Relaxed surfaces of CsSe20Zr18 (Pmm2)

Miller indices refer to the conventional cell with roughly a = 7.2 Å, b = 38.0 Å, c = 6.3 Å. A slab's termination, or an adsorbate's site, needn't be the most stable one. Unless it was free, the lattice is the bulk crystal's, which may come from another functional.

A (010) slab (4 Cs, 80 Se and 72 Zr atoms), relaxed in r2SCAN:
156
Lattice="6.2465 0 0 0 7.2132 0 0 0 92.5603" pbc="T T F"
Cs 1.902 3.607 8.599
Se 4.157 0 11.028
Se 4.209 3.607 11.021
Se 1.039 1.769 11.189
Se 1.039 5.444 11.189
Zr 3.216 1.809 12.747
Zr 3.216 5.404 12.747
Zr 6.143 0 12.789
Zr 6.186 3.607 12.788
Se 2.093 0 14.606
Se 5.204 1.806 14.649
Se 2.1 3.607 14.608
Se 5.204 5.407 14.649
Zr 0.014 0 16.408
Zr 3.12 1.802 16.407
Zr 0.016 3.607 16.408
Zr 3.12 5.411 16.407
Se 2.087 0 18.225
Se 5.212 1.804 18.222
Se 2.089 3.607 18.224
Se 5.212 5.41 18.222
Zr 0.005 0 20.028
Zr 3.13 1.803 20.028
Zr 0.005 3.607 20.028
Zr 3.13 5.41 20.028
Se 2.088 0 21.832
Se 5.211 1.803 21.832
Se 2.088 3.607 21.832
Se 5.211 5.41 21.832
Zr 0.006 0 23.636
Zr 3.129 1.803 23.635
Zr 0.006 3.607 23.636
Zr 3.129 5.41 23.635
Se 2.088 0 25.439
Se 5.211 1.803 25.439
Se 2.088 3.607 25.439
Se 5.211 5.41 25.439
Zr 0.006 0 27.243
Zr 3.129 1.803 27.243
Zr 0.006 3.607 27.243
Zr 3.129 5.41 27.243
Se 2.088 0 29.047
Se 5.211 1.803 29.047
Se 2.088 3.607 29.047
Se 5.211 5.41 29.047
Zr 0.006 0 30.851
Zr 3.129 1.803 30.851
Zr 0.006 3.607 30.851
Zr 3.129 5.41 30.851
Se 2.088 0 32.655
Se 5.211 1.803 32.655
Se 2.088 3.607 32.655
Se 5.211 5.41 32.655
Zr 0.006 0 34.458
Zr 3.129 1.803 34.458
Zr 0.006 3.607 34.458
Zr 3.129 5.41 34.458
Se 2.087 0 36.264
Se 5.211 1.802 36.263
Se 2.089 3.607 36.263
Se 5.211 5.411 36.263
Zr 0.005 0 38.081
Zr 3.131 1.8 38.077
Zr 0.003 3.607 38.074
Zr 3.131 5.413 38.077
Se 2.09 3.607 39.847
Se 2.084 0 39.864
Se 5.213 1.806 39.869
Se 5.213 5.407 39.869
Zr 0.007 0 41.723
Zr 3.104 1.841 41.714
Zr 0.058 3.607 41.706
Zr 3.104 5.372 41.714
Se 4.137 0 43.342
Se 1.042 1.791 43.405
Se 4.211 3.607 43.368
Se 1.042 5.422 43.405
Cs 6.009 0 46.28
Cs 2.27 3.607 46.28
Se 4.137 0 49.219
Se 1.042 1.791 49.155
Se 4.211 3.607 49.193
Se 1.042 5.422 49.155
Zr 0.007 0 50.837
Zr 3.104 1.841 50.846
Zr 3.104 5.372 50.846
Zr 0.058 3.607 50.854
Se 2.084 0 52.697
Se 5.213 1.806 52.692
Se 2.09 3.607 52.714
Se 5.213 5.407 52.692
Zr 0.005 0 54.479
Zr 3.131 1.8 54.484
Zr 0.003 3.607 54.486
Zr 3.131 5.413 54.484
Se 2.087 0 56.296
Se 5.211 1.802 56.297
Se 2.089 3.607 56.297
Se 5.211 5.411 56.297
Zr 0.006 0 58.102
Zr 3.129 1.803 58.103
Zr 0.006 3.607 58.102
Zr 3.129 5.41 58.103
Se 2.088 0 59.906
Se 5.211 1.803 59.906
Se 2.088 3.607 59.906
Se 5.211 5.41 59.906
Zr 0.006 0 61.71
Zr 3.129 1.803 61.71
Zr 0.006 3.607 61.71
Zr 3.129 5.41 61.71
Se 2.088 0 63.513
Se 5.211 1.803 63.513
Se 2.088 3.607 63.513
Se 5.211 5.41 63.513
Zr 0.006 0 65.317
Zr 3.129 1.803 65.317
Zr 0.006 3.607 65.317
Zr 3.129 5.41 65.317
Se 2.088 0 67.121
Se 5.211 1.803 67.121
Se 2.088 3.607 67.121
Se 5.211 5.41 67.121
Zr 0.006 0 68.925
Zr 3.129 1.803 68.925
Zr 0.006 3.607 68.925
Zr 3.129 5.41 68.925
Se 2.088 0 70.729
Se 5.211 1.803 70.728
Se 2.088 3.607 70.729
Se 5.211 5.41 70.728
Zr 0.005 0 72.532
Zr 3.13 1.803 72.533
Zr 0.005 3.607 72.532
Zr 3.13 5.41 72.533
Se 2.087 0 74.336
Se 5.212 1.804 74.338
Se 2.089 3.607 74.336
Se 5.212 5.41 74.338
Zr 0.014 0 76.152
Zr 3.12 1.802 76.153
Zr 0.016 3.607 76.152
Zr 3.12 5.411 76.153
Se 5.204 1.806 77.911
Se 5.204 5.407 77.911
Se 2.093 0 77.954
Se 2.1 3.607 77.953
Zr 6.143 0 79.771
Zr 3.216 1.809 79.813
Zr 6.186 3.607 79.773
Zr 3.216 5.404 79.813
Se 1.039 1.769 81.372
Se 1.039 5.444 81.372
Se 4.157 0 81.533
Se 4.209 3.607 81.539
Cs 1.902 3.607 83.962

A (010) slab with Cs2Se16Zr8 beyond the crystal's formula (4 Cs, 56 Se and 44 Zr atoms), relaxed in r2SCAN:
104
Lattice="6.2465 0 0 0 7.2132 0 0 0 67.3792" pbc="T T F"
Se 2.058 0 8.435
Se 5.185 1.801 8.427
Se 2.066 3.607 8.427
Se 5.185 5.412 8.427
Zr 6.217 0 10.069
Zr 3.102 1.806 10.066
Zr 6.227 3.607 10.055
Zr 3.102 5.407 10.066
Se 4.117 0 11.753
Se 1.016 1.802 11.761
Se 4.169 3.607 11.751
Se 1.016 5.411 11.761
Cs 6.028 0 14.661
Cs 2.249 3.607 14.66
Se 1.039 1.791 17.522
Se 1.039 5.422 17.522
Se 4.137 0 17.592
Se 4.208 3.607 17.572
Zr 0.013 0 19.212
Zr 3.095 1.835 19.219
Zr 0.063 3.607 19.225
Zr 3.095 5.378 19.219
Se 2.083 0 21.071
Se 5.212 1.806 21.063
Se 2.089 3.607 21.088
Se 5.212 5.407 21.063
Zr 0.003 0 22.852
Zr 3.131 1.801 22.856
Zr 0.001 3.607 22.858
Zr 3.131 5.413 22.856
Se 2.086 0 24.669
Se 5.21 1.803 24.67
Se 2.088 3.607 24.67
Se 5.21 5.411 24.67
Zr 0.005 0 26.475
Zr 3.128 1.803 26.475
Zr 0.005 3.607 26.475
Zr 3.128 5.41 26.475
Se 2.087 0 28.278
Se 5.21 1.803 28.278
Se 2.087 3.607 28.278
Se 5.21 5.41 28.278
Zr 0.005 0 30.082
Zr 3.128 1.803 30.082
Zr 0.005 3.607 30.082
Zr 3.128 5.41 30.082
Se 2.087 0 31.886
Se 5.21 1.803 31.886
Se 2.087 3.607 31.886
Se 5.21 5.41 31.886
Zr 0.005 0 33.69
Zr 3.128 1.803 33.69
Zr 0.005 3.607 33.69
Zr 3.128 5.41 33.69
Se 2.087 0 35.493
Se 5.21 1.803 35.493
Se 2.087 3.607 35.493
Se 5.21 5.41 35.493
Zr 0.005 0 37.297
Zr 3.128 1.803 37.297
Zr 0.005 3.607 37.297
Zr 3.128 5.41 37.297
Se 2.087 0 39.101
Se 5.21 1.803 39.101
Se 2.087 3.607 39.101
Se 5.21 5.41 39.101
Zr 0.005 0 40.904
Zr 3.128 1.803 40.904
Zr 0.005 3.607 40.904
Zr 3.128 5.41 40.904
Se 2.086 0 42.71
Se 5.21 1.803 42.71
Se 2.088 3.607 42.71
Se 5.21 5.411 42.71
Zr 0.003 0 44.527
Zr 3.131 1.801 44.523
Zr 0.001 3.607 44.521
Zr 3.131 5.413 44.523
Se 2.083 0 46.308
Se 5.212 1.806 46.317
Se 2.089 3.607 46.292
Se 5.212 5.407 46.317
Zr 0.013 0 48.167
Zr 3.095 1.835 48.16
Zr 0.063 3.607 48.154
Zr 3.095 5.378 48.16
Se 4.137 0 49.787
Se 4.208 3.607 49.807
Se 1.039 1.791 49.857
Se 1.039 5.422 49.857
Cs 6.028 0 52.718
Cs 2.249 3.607 52.719
Se 4.117 0 55.626
Se 1.016 1.802 55.618
Se 4.169 3.607 55.629
Se 1.016 5.411 55.618
Zr 6.217 0 57.31
Zr 3.102 1.806 57.314
Zr 6.227 3.607 57.324
Zr 3.102 5.407 57.314
Se 2.058 0 58.944
Se 5.185 1.801 58.952
Se 2.066 3.607 58.952
Se 5.185 5.412 58.952

A (010) slab with Se8Zr4 beyond the crystal's formula (2 Cs, 48 Se and 40 Zr atoms), relaxed in r2SCAN:
90
Lattice="6.2465 0 0 0 7.2132 0 0 0 58.0781" pbc="T T F"
Se 2.084 0 8.285
Se 5.207 1.803 8.285
Se 2.084 3.607 8.285
Se 5.207 5.41 8.285
Zr 0 0 9.908
Zr 3.123 1.804 9.908
Zr 0.001 3.607 9.908
Zr 3.123 5.41 9.908
Se 2.082 0 11.822
Se 5.205 1.803 11.822
Se 2.082 3.607 11.822
Se 5.205 5.41 11.822
Zr 0.001 0 13.607
Zr 3.123 1.803 13.607
Zr 0 3.607 13.607
Zr 3.123 5.41 13.607
Se 2.082 0 15.418
Se 5.206 1.803 15.418
Se 2.083 3.607 15.418
Se 5.206 5.41 15.418
Zr 0 0 17.218
Zr 3.124 1.803 17.217
Zr 0 3.607 17.217
Zr 3.124 5.41 17.217
Se 2.082 0 19.027
Se 5.206 1.803 19.026
Se 2.084 3.607 19.026
Se 5.206 5.411 19.026
Zr 0 0 20.843
Zr 3.126 1.801 20.839
Zr 6.244 3.607 20.836
Zr 3.126 5.413 20.839
Se 2.08 0 22.624
Se 5.208 1.806 22.632
Se 2.083 3.607 22.607
Se 5.208 5.407 22.632
Zr 0.014 0 24.482
Zr 3.087 1.837 24.476
Zr 0.057 3.607 24.47
Zr 3.087 5.377 24.476
Se 4.133 0 26.096
Se 4.204 3.607 26.12
Se 1.034 1.793 26.174
Se 1.034 5.42 26.174
Cs 5.999 0 29.039
Cs 2.276 3.607 29.039
Se 1.034 1.793 31.904
Se 1.034 5.42 31.904
Se 4.133 0 31.983
Se 4.204 3.607 31.958
Zr 0.014 0 33.596
Zr 3.087 1.837 33.602
Zr 0.057 3.607 33.608
Zr 3.087 5.377 33.602
Se 5.208 1.806 35.446
Se 5.208 5.407 35.446
Se 2.08 0 35.454
Se 2.083 3.607 35.471
Zr 0 0 37.235
Zr 3.126 1.801 37.239
Zr 6.244 3.607 37.242
Zr 3.126 5.413 37.239
Se 2.082 0 39.051
Se 5.206 1.803 39.052
Se 2.084 3.607 39.052
Se 5.206 5.411 39.052
Zr 0 0 40.86
Zr 3.124 1.803 40.861
Zr 0 3.607 40.861
Zr 3.124 5.41 40.861
Se 2.082 0 42.66
Se 5.206 1.803 42.66
Se 2.083 3.607 42.66
Se 5.206 5.41 42.66
Zr 0.001 0 44.471
Zr 3.123 1.803 44.471
Zr 0 3.607 44.471
Zr 3.123 5.41 44.471
Se 2.082 0 46.256
Se 5.205 1.803 46.256
Se 2.082 3.607 46.256
Se 5.205 5.41 46.256
Zr 0 0 48.17
Zr 3.123 1.804 48.17
Zr 0.001 3.607 48.17
Zr 3.123 5.41 48.17
Se 2.084 0 49.793
Se 5.207 1.803 49.793
Se 2.084 3.607 49.793
Se 5.207 5.41 49.793
